Relaxed structures from a DFT study of interstitial H near the interface of amorphous SiO2 on amorphous InGaZnO4

They can include metastable forms and reference structures, such as a clean host or a free molecule. Learned potentials proposed many of the starting structures, and made any amorphous part.

A periodic cell (Ga20HIn20O150Si35Zn20, charge +1), relaxed in r2SCAN:
246
Lattice="11 0 0 0 11 0 0 0 26.3236" pbc="T T T"
Si 9.321 10.084 0.116
O 4.746 10.276 0.1
O 7.628 9.963 0.191
O 6.722 1.885 0.396
O 9.764 0.551 0.476
O 1.564 7.462 0.518
Zn 8.836 2.148 0.623
O 4.649 3.739 0.576
Zn 0.457 5.78 0.589
Ga 6.285 0.153 0.739
O 2.167 2.492 0.745
O 2.085 10.406 0.82
In 5.419 5.786 0.921
O 9.551 6.018 1.001
O 6.646 7.465 1.167
O 10.017 9.032 1.169
In 8.64 7.575 1.897
Ga 0.939 8.735 1.883
Zn 3.018 3.876 1.976
In 1.897 0.997 2.206
O 9.065 3.233 2.2
O 1.079 4.731 2.199
O 6.068 10.796 2.508
O 4.323 5.409 2.678
Zn 4.63 9.387 2.693
O 2.735 8.462 2.829
Ga 10.708 3.615 2.874
O 10.989 7.486 3.081
O 0.747 10.255 3.149
O 6.026 2.85 3.18
O 3.515 10.94 3.334
O 0.485 2.034 3.369
Zn 7.879 2.49 3.486
O 3.166 2.554 3.458
Zn 3.692 6.998 3.737
O 8.181 8.561 3.673
Ga 5.578 4.523 3.782
O 7.04 5.642 3.909
Zn 0.832 5.917 3.882
Zn 7.421 10.3 3.874
In 5.041 1.217 4.01
Ga 2.261 9.834 4.152
O 8.575 0.835 4.251
O 5.157 8.233 4.263
O 10.387 4.539 4.514
In 10.658 0.614 4.673
In 9.98 8.175 4.78
O 2.44 6.142 4.931
Zn 6.856 7.422 4.861
Ga 2.559 2.222 5.171
O 6.182 10.913 5.296
O 1.763 0.575 5.428
In 8.427 4.961 5.37
O 4.795 4.601 5.45
O 7.318 3.175 5.596
O 2.675 9.015 5.71
O 10.601 9.834 5.758
O 4.261 1.901 5.929
O 8.605 6.975 5.861
Zn 5.053 9.327 5.965
O 0.206 6.991 6.103
O 10.119 1.875 6.327
O 1.885 3.563 6.321
Zn 10.873 3.669 6.327
Ga 3.185 4.998 6.279
In 7.934 1.246 6.363
Ga 1.909 7.527 6.494
Ga 5.675 3.533 6.729
O 6.241 7.976 6.957
O 9.452 4.786 7.308
In 2.029 10.492 7.264
O 3.031 6.401 7.443
Ga 10.028 6.632 7.515
O 8.21 10.525 7.491
Ga 4.543 0.987 7.64
O 6.165 1.866 7.624
Zn 10.073 9.823 7.619
O 4.262 10.169 7.566
O 6.605 4.932 7.685
O 4.032 3.922 7.888
Ga 7.552 8.851 7.898
O 1.56 8.617 8.155
O 2.784 1.277 8.277
Zn 10.38 1.665 8.341
Zn 5.683 6.629 8.336
O 9.244 8.131 8.301
Ga 2.401 3.074 8.401
O 0.338 0.001 8.465
O 8.517 2.244 8.5
Ga 7.996 4.055 8.597
O 0.576 3.244 8.801
O 0.369 6.147 8.8
Ga 6.852 1.512 9.436
In 2.287 6.989 9.388
O 4.375 7.652 9.463
O 6.893 9.142 9.616
O 5.093 0.717 9.681
Ga 10.801 4.676 9.713
In 4.8 9.624 9.714
Zn 4.868 4.15 9.773
Zn 0.906 9.631 9.95
O 6.64 3.333 9.959
O 8.963 4.844 9.994
O 3.155 3.082 10.228
O 6.316 6.156 10.416
O 3.513 5.596 10.544
O 2.813 10.101 10.623
In 3.109 1.112 10.743
O 7.743 0.789 10.897
In 8.416 9.729 10.884
O 10.387 10.395 10.925
O 1.369 8.008 11.087
Ga 7.949 5.885 11.22
Ga 4.795 6.782 11.266
O 0.565 5.002 11.367
Zn 2.397 4.324 11.48
O 9.943 2.554 11.659
O 9.017 7.307 11.676
In 7.904 2.776 11.784
Ga 10.724 0.905 11.954
O 4.759 8.539 12.01
O 1.415 1.669 12.109
In 0.121 6.924 12.381
O 5.918 2.494 12.458
O 7.584 4.706 12.59
O 3.832 0.791 12.721
In 2.693 8.984 12.657
Zn 10.879 3.815 12.808
O 7.577 9.499 12.783
O 4.506 5.715 13.045
Si 5.174 1.407 13.412
O 2.362 4.215 13.445
O 2.154 6.914 13.391
O 9.965 0.089 13.482
Zn 8.496 7.92 13.531
Ga 5.761 9.201 13.512
Zn 7.988 0.228 13.663
O 10.244 5.455 13.703
O 6.041 0.124 13.848
In 5.873 4.215 13.787
O 10.381 8.403 13.765
O 1.371 10.14 13.762
In 2.488 2.042 13.911
Si 3.067 5.672 13.884
O 8.204 2.137 14.057
Si 10.849 9.891 14.209
O 6.604 7.7 14.295
O 4.576 2.452 14.52
O 10.841 2.693 14.505
O 4.073 9.226 14.473
H 0.527 2.487 15.23
Si 9.298 2.576 15.153
Si 9.695 5.466 15.226
O 6.297 5.239 15.448
O 8.582 6.654 15.393
O 3.367 5.671 15.471
Si 6.919 6.691 15.544
O 8.97 4.076 15.641
O 1.854 1.971 15.838
O 10.369 10.085 15.768
Si 3.981 9.659 16.05
O 10.966 5.682 16.179
O 5.315 10.505 16.349
O 9.538 1.56 16.376
O 2.678 10.547 16.397
O 7.836 10.682 16.538
Si 9.426 10.974 16.735
O 6.507 7.389 16.936
O 4.364 3.742 16.952
Si 3.538 5.115 16.99
Si 2.338 1.001 17.053
O 4.049 8.405 17.056
Si 6.446 0.154 17.267
O 6.208 1.764 17.288
O 2.046 4.895 17.599
Si 0.535 5.479 17.665
Si 5.153 7.5 17.826
O 3.653 1.471 17.881
Si 4.881 2.528 17.865
O 4.391 6.087 17.968
O 1.14 0.946 18.118
O 0.536 6.958 18.32
O 9.855 10.71 18.261
O 10.57 4.485 18.509
O 6.386 10.62 18.792
Si 10.875 0.68 19.074
O 5.68 8.114 19.238
O 5.269 3.072 19.343
O 10.029 2.028 19.356
O 2.566 8.055 19.64
Si 10.323 3.543 19.803
Si 1.11 7.351 19.764
Si 5.805 9.606 19.905
O 0.374 0.012 20.442
O 3.106 4.038 20.426
O 4.278 9.937 20.352
O 0.126 8.388 20.516
Si 4.686 3.832 20.635
O 1.27 6 20.624
O 0.655 3.469 20.702
O 9.109 4.112 20.733
O 5.292 5.325 20.848
Si 3.305 8.772 20.901
Si 1.754 4.55 21.119
O 6.67 9.715 21.258
Si 0.603 9.703 21.35
O 4.066 7.609 21.745
O 2.155 9.497 21.775
O 4.96 2.968 21.973
Si 5.033 6.355 22.072
Si 8.815 3.941 22.316
O 6.492 6.917 22.434
O 7.526 3.009 22.55
O 1.921 4.663 22.713
O 10.783 9.856 22.707
Si 6.705 10.328 22.78
O 6.037 0.801 22.852
O 8.903 8.019 22.866
Si 6.084 2.399 22.982
O 10.154 3.386 23.028
O 8.544 5.381 23.078
O 8.284 10.576 23.096
O 4.384 5.505 23.319
Si 7.857 6.863 23.251
Si 9.409 9.473 23.417
Si 2.932 5.023 23.904
O 6.042 9.339 23.85
O 5.739 2.854 24.505
Si 10.576 3.409 24.599
O 2.381 6.323 24.717
O 0.744 2.321 24.841
O 2.977 3.67 24.809
O 7.58 6.923 24.858
O 9.694 9.445 24.997
O 2.842 9.064 25.084
O 2.998 0.898 25.151
O 10.916 4.903 25.186
O 9.141 3.148 25.349
Si 2.253 2.344 25.449
In 8.714 5.249 25.639
Si 2.763 7.549 25.707
In 6.183 8.444 25.655
Si 3.151 10.447 25.914
Si 5.938 3.195 26.074
O 4.317 7.258 26.188
O 6.872 4.535 26.283

A periodic cell (Ga20HIn20O150Si35Zn20, charge +1), relaxed in r2SCAN:
246
Lattice="11 0 0 0 11 0 0 0 26.3236" pbc="T T T"
Si 9.318 10.091 0.111
O 4.729 10.281 0.134
O 7.623 9.969 0.178
O 6.712 1.892 0.401
O 9.753 0.558 0.482
O 1.559 7.464 0.53
Zn 8.829 2.158 0.632
O 4.639 3.752 0.587
Zn 0.455 5.781 0.594
Ga 6.284 0.157 0.741
O 2.158 2.495 0.753
O 2.065 10.406 0.829
In 5.42 5.797 0.938
O 9.551 6.02 1.015
O 6.655 7.473 1.175
O 10.012 9.039 1.167
In 8.65 7.581 1.915
Ga 0.938 8.747 1.887
Zn 3.023 3.877 1.981
In 1.896 1.003 2.216
O 9.072 3.23 2.215
O 1.083 4.735 2.208
O 6.084 10.802 2.513
O 4.334 5.412 2.696
Zn 4.633 9.394 2.676
O 2.726 8.466 2.835
Ga 10.713 3.62 2.89
O 10.98 7.497 3.09
O 6.042 2.856 3.188
O 0.749 10.264 3.162
O 3.522 10.943 3.329
O 0.497 2.043 3.393
Zn 7.893 2.485 3.507
O 3.184 2.556 3.464
Zn 3.694 7.005 3.737
O 8.187 8.552 3.703
Ga 5.589 4.524 3.798
O 7.05 5.646 3.942
Zn 0.835 5.928 3.881
Zn 7.423 10.295 3.887
In 5.053 1.218 4.006
O 5.16 8.24 4.24
Ga 2.269 9.838 4.157
O 8.586 0.824 4.266
O 10.386 4.554 4.524
In 10.671 0.611 4.689
In 9.991 8.18 4.804
O 2.444 6.148 4.934
Zn 6.85 7.42 4.873
Ga 2.587 2.225 5.179
O 6.175 10.909 5.301
O 1.792 0.579 5.433
In 8.426 4.964 5.407
O 4.805 4.598 5.465
O 7.326 3.163 5.609
O 2.711 9.017 5.714
O 10.664 9.826 5.777
O 4.295 1.906 5.943
O 8.627 6.983 5.914
Zn 5.038 9.322 5.95
O 0.221 6.999 6.125
O 10.124 1.887 6.326
O 1.904 3.56 6.321
Zn 10.897 3.678 6.321
Ga 3.191 4.996 6.278
In 7.936 1.242 6.376
Ga 1.927 7.533 6.499
Ga 5.677 3.515 6.744
O 6.233 7.946 6.915
O 9.468 4.768 7.322
In 2.07 10.498 7.263
O 3.042 6.395 7.442
O 8.252 10.479 7.407
Ga 10.033 6.631 7.532
Zn 10.112 9.821 7.641
O 4.296 10.163 7.584
Ga 4.59 0.978 7.653
O 6.198 1.857 7.671
O 6.628 4.916 7.681
Ga 7.564 8.828 7.822
O 4.048 3.916 7.907
O 1.596 8.622 8.169
O 2.842 1.267 8.303
Zn 10.414 1.669 8.314
Zn 5.684 6.615 8.334
O 9.248 8.135 8.348
O 0.387 0.018 8.449
Ga 2.429 3.059 8.43
O 8.544 2.199 8.543
Ga 8.011 4.026 8.602
O 0.599 3.24 8.793
O 0.37 6.143 8.807
In 2.298 6.955 9.388
Ga 6.91 1.476 9.533
O 4.374 7.635 9.462
O 6.893 9.138 9.533
O 5.159 0.685 9.746
Ga 10.812 4.657 9.719
In 4.819 9.597 9.725
Zn 4.889 4.12 9.795
Zn 0.974 9.635 9.936
O 6.676 3.327 9.96
O 8.967 4.857 9.989
O 3.169 3.066 10.252
O 6.32 6.162 10.396
O 3.533 5.568 10.535
O 2.867 10.095 10.686
In 3.177 1.111 10.788
In 8.483 9.421 10.798
O 10.341 10.308 10.781
O 7.861 0.785 11.024
O 1.394 8.007 11.085
Ga 7.941 5.885 11.205
O 0.621 5.017 11.332
Ga 4.799 6.747 11.282
Zn 2.48 4.297 11.549
O 9.944 2.654 11.606
O 9.025 7.316 11.622
Ga 10.537 0.91 11.691
In 7.882 2.884 11.818
O 1.304 1.454 11.945
O 4.776 8.505 12.01
O 5.834 2.526 12.362
In 0.148 6.896 12.353
O 7.533 4.791 12.629
In 2.717 8.92 12.65
O 7.559 9.413 12.667
Zn 0.033 3.821 12.804
O 3.755 0.939 12.856
O 4.464 5.727 13.06
Zn 7.923 0.291 13.173
O 9.949 0.102 13.321
O 2.131 6.975 13.435
Si 5.177 1.508 13.467
O 2.251 4.286 13.452
Zn 8.484 7.911 13.539
Ga 5.773 9.234 13.484
O 6.03 0.134 13.672
O 10.247 5.462 13.665
O 10.384 8.422 13.67
O 1.345 10.175 13.8
In 1.995 1.243 13.9
O 8.233 2.122 13.939
In 5.833 4.23 13.867
Si 3.01 5.678 13.896
Si 10.754 9.92 14.121
O 6.616 7.801 14.377
O 4.055 9.283 14.445
O 10.875 2.654 14.452
O 4.938 2.498 14.697
Si 9.286 2.549 15.066
H 0.543 2.709 15.197
Si 9.693 5.461 15.185
O 8.6 6.669 15.368
O 8.973 4.054 15.55
O 6.294 5.32 15.484
O 3.346 5.702 15.479
Si 6.936 6.751 15.59
O 10.276 10.105 15.665
O 1.943 1.968 15.78
Si 4.011 9.708 16.029
O 10.954 5.643 16.163
O 9.501 1.56 16.31
O 5.316 10.611 16.279
O 2.685 10.572 16.383
O 7.813 10.665 16.629
Si 9.391 10.984 16.7
Si 2.388 1.043 17.047
O 4.376 3.792 16.993
Si 3.53 5.149 16.994
O 6.564 7.417 17.011
O 4.123 8.472 17.045
Si 6.422 0.193 17.283
O 6.254 1.806 17.343
O 2.038 4.907 17.605
Si 0.52 5.47 17.657
Si 5.176 7.532 17.848
O 3.698 1.493 17.877
Si 4.913 2.57 17.874
O 4.367 6.144 17.964
O 1.18 1.032 18.101
O 9.938 10.715 18.186
O 0.501 6.953 18.306
O 10.562 4.472 18.504
O 6.273 10.634 18.794
Si 10.915 0.695 19.032
O 10.034 2.015 19.344
O 5.649 8.126 19.285
O 5.273 3.095 19.368
O 2.524 8.051 19.647
Si 10.319 3.53 19.8
Si 1.066 7.348 19.756
Si 5.744 9.627 19.932
O 0.417 -0.001 20.386
O 3.097 4.072 20.433
O 4.218 9.936 20.392
O 0.075 8.386 20.501
Si 4.675 3.852 20.65
O 1.219 5.998 20.621
O 0.65 3.462 20.705
O 9.1 4.091 20.727
O 5.293 5.339 20.866
Si 3.256 8.755 20.921
Si 1.735 4.56 21.122
Si 0.566 9.703 21.327
O 6.624 9.757 21.274
O 4.025 7.596 21.761
O 2.097 9.455 21.802
O 4.935 2.988 21.991
Si 5.016 6.363 22.089
Si 8.799 3.942 22.312
O 6.467 6.946 22.456
O 7.508 3.012 22.553
O 1.906 4.682 22.716
O 10.713 9.912 22.655
Si 6.655 10.345 22.805
O 5.994 0.82 22.887
O 8.883 8.036 22.869
Si 6.062 2.419 22.996
O 10.137 3.394 23.033
O 8.527 5.391 23.054
O 8.229 10.585 23.138
Si 7.846 6.869 23.25
O 4.376 5.506 23.336
Si 9.377 9.496 23.415
Si 2.921 5.025 23.912
O 5.984 9.353 23.869
O 5.732 2.887 24.517
Si 10.561 3.416 24.603
O 2.376 6.321 24.735
O 2.962 3.667 24.81
O 0.727 2.325 24.85
O 7.579 6.923 24.86
O 9.706 9.464 24.989
O 2.837 9.064 25.098
O 2.983 0.897 25.162
O 10.904 4.909 25.19
O 9.126 3.158 25.357
Si 2.237 2.345 25.456
In 8.707 5.258 25.653
Si 2.759 7.55 25.721
In 6.18 8.444 25.661
Si 3.139 10.448 25.928
Si 5.931 3.208 26.089
O 4.313 7.263 26.204
O 6.87 4.542 26.311

A periodic cell (Ga20HIn20O150Si35Zn20, net moment 1 μB), relaxed in r2SCAN:
246
Lattice="11 0 0 0 11 0 0 0 26.3236" pbc="T T T"
Si 9.317 10.085 0.114
O 4.751 10.3 0.086
O 7.625 9.982 0.176
O 9.768 0.557 0.44
O 6.732 1.902 0.382
O 1.559 7.479 0.509
Zn 8.843 2.153 0.635
O 4.649 3.746 0.573
Zn 0.467 5.788 0.598
Ga 6.287 0.173 0.736
O 2.166 2.514 0.743
O 2.089 10.435 0.81
In 5.42 5.8 0.931
O 9.565 6.023 1.011
O 6.668 7.465 1.162
O 10.007 9.04 1.175
In 8.656 7.567 1.94
Ga 0.928 8.738 1.898
Zn 3.012 3.896 1.989
In 1.898 1.015 2.207
O 9.06 3.245 2.201
O 1.083 4.748 2.207
O 6.076 10.82 2.501
O 4.314 5.42 2.679
Zn 4.635 9.405 2.681
O 2.708 8.473 2.825
Ga 10.705 3.632 2.877
O 10.967 7.492 3.088
O 0.742 10.27 3.147
O 6.032 2.877 3.168
O 3.52 10.954 3.315
O 0.478 2.044 3.359
Zn 7.883 2.506 3.511
O 3.165 2.566 3.462
Zn 3.686 7.017 3.726
O 8.187 8.577 3.702
Ga 5.587 4.547 3.781
O 7.047 5.672 3.91
Zn 0.821 5.931 3.908
Zn 7.418 10.318 3.877
In 5.039 1.246 4.001
Ga 2.264 9.856 4.145
O 5.151 8.251 4.225
O 8.584 0.842 4.26
O 10.386 4.552 4.516
In 10.665 0.624 4.678
In 9.993 8.197 4.809
O 2.446 6.162 4.942
Zn 6.854 7.447 4.862
Ga 2.563 2.245 5.182
O 6.167 10.939 5.282
O 1.779 0.592 5.421
O 4.804 4.614 5.449
In 8.424 4.976 5.38
O 7.324 3.177 5.594
O 2.706 9.04 5.699
O 10.65 9.847 5.785
O 4.268 1.931 5.94
O 8.631 6.987 5.893
Zn 5.037 9.369 5.929
O 0.245 6.999 6.114
O 10.135 1.876 6.337
O 1.881 3.59 6.318
Zn 10.872 3.675 6.327
Ga 3.189 4.998 6.274
In 7.942 1.244 6.377
Ga 1.958 7.544 6.488
Ga 5.672 3.524 6.724
O 6.217 7.986 6.881
O 9.453 4.786 7.32
In 2.024 10.507 7.261
O 3.201 6.463 7.412
Ga 10.041 6.635 7.511
O 8.184 10.484 7.465
O 6.169 1.864 7.63
Zn 10.05 9.833 7.631
O 4.26 10.178 7.567
Ga 4.545 0.994 7.651
O 6.565 4.936 7.691
O 4.025 3.957 7.902
Ga 7.538 8.792 7.889
Zn 5.366 6.621 8.05
O 1.596 8.608 8.143
O 2.79 1.294 8.295
O 9.251 8.123 8.322
Zn 10.399 1.676 8.351
O 8.525 2.24 8.493
Ga 2.428 3.095 8.457
O 0.34 10.993 8.475
Ga 7.983 4.066 8.599
O 0.596 3.236 8.842
O 0.41 6.124 8.772
Ga 6.869 1.499 9.438
In 2.284 7.006 9.397
O 4.391 7.648 9.467
O 6.889 9.108 9.605
O 5.108 0.713 9.69
Ga 10.8 4.681 9.714
In 4.809 9.623 9.705
Zn 4.938 4.239 9.797
O 6.675 3.313 9.968
O 8.961 4.853 9.998
Zn 0.919 9.65 9.956
O 3.219 3.1 10.264
O 6.251 6.008 10.532
O 3.456 5.638 10.57
O 2.822 10.104 10.63
In 3.139 1.119 10.752
O 7.756 0.769 10.907
In 8.425 9.697 10.854
O 10.393 10.386 10.938
O 1.35 8.022 11.095
Ga 7.929 5.855 11.249
Ga 4.78 6.791 11.269
O 0.555 5.007 11.374
Zn 2.39 4.324 11.49
O 9.95 2.546 11.672
O 8.999 7.286 11.687
In 7.909 2.765 11.782
Ga 10.734 0.899 11.954
O 4.751 8.537 12.024
O 1.427 1.665 12.114
In 0.112 6.923 12.384
O 5.924 2.482 12.468
O 7.633 4.675 12.646
O 3.838 0.779 12.742
In 2.685 8.985 12.654
Zn 10.876 3.815 12.813
O 7.564 9.491 12.759
O 4.484 5.702 13.075
Si 5.179 1.402 13.428
O 2.138 6.915 13.408
O 9.974 0.089 13.491
O 2.334 4.215 13.466
Zn 8.485 7.922 13.524
Ga 5.76 9.203 13.512
Zn 7.992 0.226 13.596
O 10.251 5.451 13.72
In 5.875 4.221 13.777
O 10.367 8.4 13.773
O 1.372 10.126 13.789
O 6.05 0.119 13.868
In 2.492 2.046 13.913
Si 3.046 5.669 13.901
O 8.204 2.116 14.069
Si 10.844 9.885 14.217
O 6.612 7.712 14.317
O 4.58 2.452 14.532
O 10.839 2.684 14.515
O 4.075 9.224 14.487
H 0.524 2.484 15.238
Si 9.295 2.561 15.159
Si 9.69 5.453 15.234
O 8.579 6.639 15.415
O 6.282 5.243 15.453
O 3.336 5.677 15.494
Si 6.919 6.687 15.555
O 8.968 4.061 15.652
O 1.863 1.968 15.847
O 10.362 10.075 15.779
Si 3.981 9.656 16.057
O 10.962 5.668 16.191
O 9.537 1.552 16.391
O 2.677 10.538 16.42
O 5.309 10.508 16.368
O 7.834 10.672 16.571
Si 9.424 10.967 16.744
O 4.353 3.744 16.963
Si 3.529 5.118 17.003
O 6.51 7.38 16.953
Si 2.343 0.999 17.06
O 4.051 8.402 17.066
Si 6.443 0.157 17.278
O 6.21 1.768 17.294
O 2.041 4.898 17.63
Si 0.528 5.476 17.675
Si 5.154 7.497 17.834
O 3.657 1.469 17.892
Si 4.88 2.53 17.867
O 4.388 6.086 17.983
O 1.147 0.95 18.131
O 0.52 6.959 18.326
O 9.865 10.703 18.27
O 10.564 4.482 18.52
O 6.375 10.633 18.808
Si 10.881 0.676 19.079
O 5.677 8.119 19.246
O 5.271 3.075 19.345
O 10.032 2.021 19.367
O 2.556 8.06 19.64
Si 10.324 3.537 19.811
Si 1.101 7.353 19.766
Si 5.798 9.61 19.913
O 0.381 0.01 20.449
O 3.108 4.043 20.432
O 4.27 9.938 20.359
O 0.119 8.388 20.524
Si 4.688 3.833 20.637
O 1.265 6 20.622
O 0.658 3.469 20.708
O 9.106 4.103 20.735
O 5.299 5.324 20.848
Si 3.299 8.769 20.903
Si 1.755 4.554 21.123
O 6.665 9.718 21.262
Si 0.601 9.701 21.359
O 4.063 7.604 21.739
O 2.152 9.489 21.783
O 4.961 2.965 21.97
Si 5.037 6.356 22.071
Si 8.812 3.942 22.32
O 6.493 6.924 22.428
O 7.524 3.007 22.552
O 1.921 4.679 22.713
O 10.782 9.859 22.714
Si 6.705 10.328 22.786
O 6.036 0.801 22.856
O 8.903 8.023 22.851
Si 6.082 2.4 22.986
O 10.152 3.392 23.031
O 8.541 5.387 23.059
O 8.285 10.578 23.095
Si 7.86 6.866 23.247
O 4.388 5.506 23.315
Si 9.405 9.471 23.42
Si 2.932 5.042 23.907
O 6.046 9.335 23.85
O 5.731 2.861 24.501
Si 10.579 3.425 24.604
O 2.388 6.352 24.702
O 0.75 2.337 24.834
O 2.977 3.691 24.809
O 7.59 6.929 24.851
O 9.687 9.428 24.998
O 3.003 0.921 25.14
O 2.845 9.085 25.08
O 10.923 4.92 25.18
O 9.148 3.163 25.358
Si 2.255 2.363 25.45
In 8.717 5.263 25.659
Si 2.765 7.572 25.708
In 6.193 8.454 25.668
Si 3.155 10.471 25.91
Si 5.938 3.209 26.072
O 4.316 7.275 26.189
O 6.865 4.553 26.263

A periodic cell (Ga20HIn20O150Si35Zn20, net moment 1 μB), relaxed in r2SCAN:
246
Lattice="11 0 0 0 11 0 0 0 26.3236" pbc="T T T"
Si 9.307 10.093 0.107
O 4.723 10.305 0.119
O 7.613 9.989 0.163
O 9.752 0.565 0.446
O 6.709 1.906 0.393
O 1.547 7.48 0.528
Zn 8.826 2.16 0.642
O 4.626 3.76 0.581
Zn 0.458 5.787 0.601
Ga 6.275 0.173 0.742
O 2.137 2.517 0.747
O 2.057 10.435 0.82
In 5.414 5.812 0.953
O 9.561 6.024 1.034
O 6.683 7.467 1.168
O 9.993 9.048 1.17
Ga 0.909 8.756 1.907
Zn 3.007 3.9 1.986
In 8.668 7.574 1.974
In 1.877 1.022 2.216
O 9.06 3.239 2.214
O 1.072 4.754 2.219
O 6.077 10.819 2.509
O 4.315 5.426 2.697
Zn 4.613 9.415 2.676
O 2.669 8.482 2.843
Ga 10.694 3.642 2.904
O 10.925 7.517 3.112
O 6.035 2.891 3.18
O 0.725 10.294 3.155
O 3.503 10.954 3.315
O 0.487 2.068 3.408
Zn 7.884 2.51 3.529
O 3.175 2.567 3.45
Zn 3.657 7.022 3.726
O 8.171 8.564 3.749
Ga 5.585 4.555 3.804
Zn 0.799 5.95 3.898
Zn 7.397 10.311 3.914
In 5.037 1.244 3.985
O 7.049 5.681 3.961
O 5.128 8.25 4.207
Ga 2.243 9.867 4.167
O 8.575 0.836 4.269
O 10.355 4.582 4.534
In 10.657 0.619 4.699
O 2.417 6.17 4.938
Zn 6.812 7.445 4.883
In 9.972 8.21 4.86
Ga 2.572 2.251 5.167
O 6.119 10.927 5.292
O 1.8 0.595 5.42
O 4.794 4.631 5.466
In 8.399 5.003 5.454
O 7.311 3.177 5.608
O 2.722 9.028 5.713
O 10.782 9.823 5.797
O 4.288 1.947 5.931
Zn 4.987 9.333 5.928
O 8.617 7.03 6.01
O 0.206 7.007 6.163
O 10.12 1.897 6.333
O 1.887 3.578 6.312
Zn 10.879 3.693 6.321
Ga 3.172 5.011 6.273
In 7.925 1.26 6.386
Ga 1.919 7.552 6.504
Ga 5.654 3.516 6.734
O 6.186 7.942 6.88
O 8.294 10.39 7.183
In 2.042 10.509 7.256
O 9.457 4.776 7.351
O 3.035 6.407 7.445
Ga 4.569 0.986 7.62
Ga 10.02 6.648 7.578
Zn 10.12 9.827 7.641
O 4.281 10.174 7.585
O 6.178 1.853 7.68
O 6.624 4.918 7.67
Ga 7.55 8.819 7.75
O 4.032 3.924 7.904
O 1.596 8.63 8.182
O 2.831 1.273 8.286
Zn 10.403 1.68 8.322
Zn 5.659 6.604 8.299
Ga 2.416 3.06 8.428
O 9.223 8.159 8.444
O 0.374 0.03 8.47
O 8.515 2.176 8.532
Ga 7.999 4.017 8.604
O 0.589 3.245 8.787
O 0.353 6.16 8.85
In 2.306 6.954 9.395
O 6.901 9.26 9.444
O 4.387 7.632 9.458
Ga 6.875 1.486 9.559
Ga 10.815 4.648 9.734
In 4.82 9.606 9.697
O 5.138 0.7 9.777
Zn 4.867 4.101 9.782
Zn 0.989 9.636 9.947
O 6.658 3.349 9.961
O 8.969 4.805 10.015
O 3.151 3.058 10.252
O 6.378 6.238 10.402
O 3.566 5.56 10.542
In 8.551 9.208 10.681
O 2.875 10.086 10.694
In 3.187 1.105 10.804
O 10.33 10.263 10.781
O 7.874 0.861 11.036
O 1.409 7.994 11.1
Ga 7.957 5.848 11.22
O 0.646 4.997 11.342
Ga 4.829 6.748 11.268
O 9.972 2.637 11.61
Zn 2.505 4.295 11.56
O 9.082 7.253 11.623
Ga 10.526 0.877 11.669
In 7.9 2.89 11.824
O 1.304 1.407 11.946
O 4.778 8.488 12.014
O 5.829 2.531 12.374
In 0.185 6.865 12.373
O 7.556 9.358 12.544
In 2.731 8.91 12.647
O 7.543 4.783 12.657
Zn 0.057 3.787 12.799
O 3.766 0.94 12.885
Zn 7.934 0.249 13.024
O 4.485 5.719 13.078
O 9.953 0.074 13.316
Ga 5.799 9.221 13.449
Si 5.204 1.491 13.478
O 2.277 4.274 13.466
O 2.147 6.964 13.456
Zn 8.499 7.925 13.511
O 6.065 0.11 13.637
O 10.266 5.426 13.669
O 10.39 8.395 13.679
O 1.352 10.146 13.824
In 1.986 1.215 13.9
O 8.245 2.082 13.922
In 5.841 4.212 13.881
Si 3.033 5.668 13.906
Si 10.757 9.898 14.12
O 6.679 7.839 14.402
O 4.083 9.272 14.445
O 10.889 2.623 14.455
O 5.006 2.459 14.735
Si 9.288 2.513 15.049
H 0.544 2.697 15.204
Si 9.705 5.424 15.183
O 8.628 6.638 15.386
O 8.979 4.019 15.542
O 6.291 5.342 15.479
O 3.355 5.698 15.495
Si 6.971 6.755 15.594
O 10.275 10.079 15.666
O 1.968 1.947 15.784
Si 4.04 9.7 16.022
O 10.973 5.594 16.16
O 9.507 1.538 16.307
O 5.329 10.626 16.273
O 2.708 10.548 16.397
O 7.822 10.644 16.658
Si 9.399 10.964 16.698
Si 2.412 1.024 17.046
O 4.391 3.788 17.001
Si 3.55 5.147 17.004
O 6.605 7.406 17.027
O 4.167 8.469 17.045
Si 6.431 0.19 17.288
O 6.277 1.805 17.363
O 2.059 4.911 17.628
Si 0.533 5.451 17.656
O 3.717 1.482 17.881
Si 4.928 2.563 17.878
Si 5.21 7.524 17.851
O 4.394 6.141 17.972
O 1.206 1.014 18.106
O 9.961 10.697 18.182
O 0.488 6.941 18.294
O 10.581 4.452 18.508
O 6.261 10.63 18.797
Si 10.935 0.677 19.027
O 10.054 1.996 19.341
O 5.667 8.117 19.295
O 5.274 3.088 19.376
O 2.511 8.042 19.632
Si 1.052 7.34 19.743
Si 10.331 3.511 19.802
Si 5.742 9.621 19.936
O 3.099 4.082 20.438
O 4.21 9.919 20.385
O 0.429 10.987 20.387
O 0.065 8.379 20.492
O 1.204 5.991 20.609
O 0.656 3.453 20.716
Si 4.675 3.846 20.656
O 9.099 4.064 20.714
O 5.307 5.326 20.874
Si 3.248 8.736 20.909
Si 1.733 4.563 21.125
Si 0.562 9.688 21.326
O 6.616 9.764 21.278
O 4.016 7.575 21.743
O 2.092 9.43 21.799
O 4.922 2.976 21.994
Si 5.018 6.357 22.089
Si 8.79 3.941 22.301
O 7.496 3.014 22.544
O 6.46 6.958 22.451
O 1.903 4.706 22.715
O 10.713 9.904 22.654
Si 6.655 10.347 22.812
O 5.992 0.821 22.897
O 8.877 8.04 22.853
Si 6.055 2.42 23.002
O 10.123 3.398 23.032
O 8.52 5.4 23.005
O 8.233 10.59 23.129
Si 7.845 6.869 23.238
O 4.376 5.506 23.336
Si 9.372 9.493 23.413
Si 2.916 5.042 23.916
O 5.993 9.348 23.87
O 5.724 2.897 24.516
Si 10.549 3.432 24.604
O 2.38 6.344 24.731
O 0.719 2.343 24.839
O 2.951 3.682 24.806
O 7.587 6.918 24.847
O 9.693 9.451 24.986
O 2.829 9.083 25.097
O 2.974 0.918 25.151
O 10.897 4.927 25.182
O 9.119 3.174 25.363
Si 2.225 2.361 25.454
In 8.702 5.272 25.686
Si 2.754 7.571 25.728
In 6.192 8.448 25.673
Si 3.132 10.471 25.926
Si 5.921 3.22 26.092
O 4.308 7.284 26.214
O 6.856 4.556 26.305
